Relaxed surfaces of Pd2HfIn (Fm-3m)

Miller indices refer to the conventional cell with roughly a = 6.4 Å. A slab's termination, or an adsorbate's site, needn't be the most stable one. Unless it was free, the lattice is the bulk crystal's, which may come from another functional.

A (110) slab (7 Hf, 7 In and 14 Pd atoms), relaxed in LDA:
28
Lattice="4.5569 0 0 0 6.4444 0 0 0 28.6707" pbc="T T F"
In 0 3.222 7.369
Hf 0 0 7.546
Pd 2.278 1.577 7.621
Pd 2.278 4.867 7.621
Pd 0 1.588 9.729
Hf 2.278 3.222 9.734
Pd 0 4.857 9.729
In 2.278 0 9.837
In 0 3.222 12.043
Hf 0 0 12.052
Pd 2.278 1.644 12.066
Pd 2.278 4.801 12.066
In 2.278 0 14.335
Pd 0 1.583 14.335
Hf 2.278 3.222 14.335
Pd 0 4.862 14.335
Hf 0 0 16.618
Pd 2.278 1.644 16.605
In 0 3.222 16.628
Pd 2.278 4.801 16.605
In 2.278 0 18.834
Pd 0 1.588 18.942
Hf 2.278 3.222 18.937
Pd 0 4.857 18.942
Pd 2.278 1.577 21.05
Pd 2.278 4.867 21.05
Hf 0 0 21.125
In 0 3.222 21.302

A (111) slab (8 Hf, 8 In and 16 Pd atoms), relaxed in LDA:
32
Lattice="4.5569 0 0 0 7.8928 0 0 0 29.8828" pbc="T T F"
In 0 2.658 7.634
Pd 2.278 1.401 8.634
Pd 0 5.238 8.618
Hf 2.278 3.985 9.262
Hf 0 7.89 9.332
Pd 2.278 6.596 10.069
Pd 0 2.573 10.432
In 2.278 1.256 11.276
In 0 5.279 11.266
Pd 2.278 3.929 12.018
Pd 0 7.88 12.174
Hf 2.278 6.542 13.02
Hf 0 2.647 13.106
Pd 2.278 1.272 14.025
Pd 0 5.295 14.09
In 2.278 3.93 14.891
In 0 0.016 14.992
Pd 2.278 6.545 15.793
Pd 0 2.674 15.858
Hf 2.278 1.299 16.777
Hf 0 5.298 16.862
Pd 2.278 3.959 17.708
Pd 0 0.017 17.864
In 0 2.69 18.607
In 2.278 6.56 18.617
Pd 2.278 1.373 19.451
Pd 0 5.243 19.813
Hf 2.278 3.95 20.551
Hf 0 7.855 20.621
Pd 0 2.546 21.249
Pd 2.278 6.601 21.265
In 2.278 1.288 22.249

A (331) slab (14 Hf, 14 In and 28 Pd atoms), relaxed in LDA:
56
Lattice="9.1138 0 0 2.2785 9.9315 0 0 0 25.3492" pbc="T T F"
In 4.565 2.969 7.647
Pd 2.322 1.419 8.184
Pd 6.801 1.412 8.19
Hf 2.286 9.925 8.449
Hf 6.837 9.924 8.417
In 2.279 6.749 8.778
In 6.847 6.773 8.782
Pd 4.555 8.368 8.778
Pd 9.128 8.355 8.774
Pd 4.568 5.296 9.284
Pd 9.116 5.285 9.381
Hf 2.309 3.707 9.585
Hf 6.822 3.708 9.585
Pd 9.121 2.245 9.831
Pd 4.574 1.979 10.329
In 2.253 0.488 10.654
In 6.881 0.485 10.651
Pd 2.284 8.774 10.854
Pd 6.854 8.834 10.87
Hf 4.572 7.286 11.2
Hf 9.116 7.259 11.19
Pd 2.304 5.773 11.484
Pd 6.828 5.785 11.492
In 9.116 4.221 11.88
In 4.568 4.26 11.871
Pd 2.295 2.784 12.167
Pd 6.833 2.778 12.18
Hf 9.116 1.115 12.555
Hf 4.555 0.976 12.794
Pd 4.541 9.238 13.182
Pd 9.116 9.244 13.169
In 2.268 7.763 13.478
In 6.833 7.801 13.469
Pd 4.531 6.249 13.866
Pd 9.121 6.237 13.857
Hf 2.264 4.737 14.15
Hf 6.833 4.763 14.159
Pd 4.552 3.248 14.496
Pd 9.095 3.188 14.479
In 2.303 1.603 14.695
In 6.79 1.606 14.698
Pd 9.097 0.112 15.02
Pd 6.828 9.777 15.518
Hf 4.526 8.316 15.765
Hf 9.127 8.315 15.764
Pd 6.833 6.737 15.968
Pd 2.268 6.727 16.065
Pd 2.28 3.654 16.571
Pd 6.821 3.668 16.575
In 9.102 5.25 16.568
In 4.557 5.273 16.572
Hf 4.549 2.097 16.9
Hf 9.112 2.098 16.932
Pd 2.235 0.671 17.165
Pd 6.87 0.679 17.159
In 2.27 9.054 17.702

A (211) slab (8 Hf, 8 In and 16 Pd atoms), relaxed in LDA:
32
Lattice="4.5569 0 0 0 11.1621 0 0 0 24.2083" pbc="T T F"
In 2.278 9.271 7.566
Pd 2.278 0.812 7.831
Pd 2.278 6.525 7.789
Hf 2.278 3.597 7.886
Pd 0 2.471 8.586
In 0 5.396 8.594
Pd 0 8.173 8.715
Hf 0 10.916 8.804
Hf 2.278 7.439 10.169
In 2.278 1.788 10.29
Pd 2.278 4.67 10.283
Pd 2.278 10.217 10.455
Hf 0 3.552 11.249
Pd 0 6.298 11.284
Pd 0 0.694 11.372
In 0 9.075 11.38
Pd 2.278 3.027 12.837
In 2.278 5.808 12.829
Pd 2.278 8.585 12.924
Hf 2.278 0.169 12.959
Pd 0 4.665 13.753
In 0 1.932 13.919
Pd 0 10.213 13.925
Hf 0 7.443 14.039
Hf 2.278 3.967 15.404
Pd 2.278 6.71 15.494
Pd 2.278 1.25 15.622
In 2.278 9.487 15.614
Hf 0 0.124 16.322
Pd 0 2.909 16.378
Pd 0 8.358 16.419
In 0 5.612 16.642
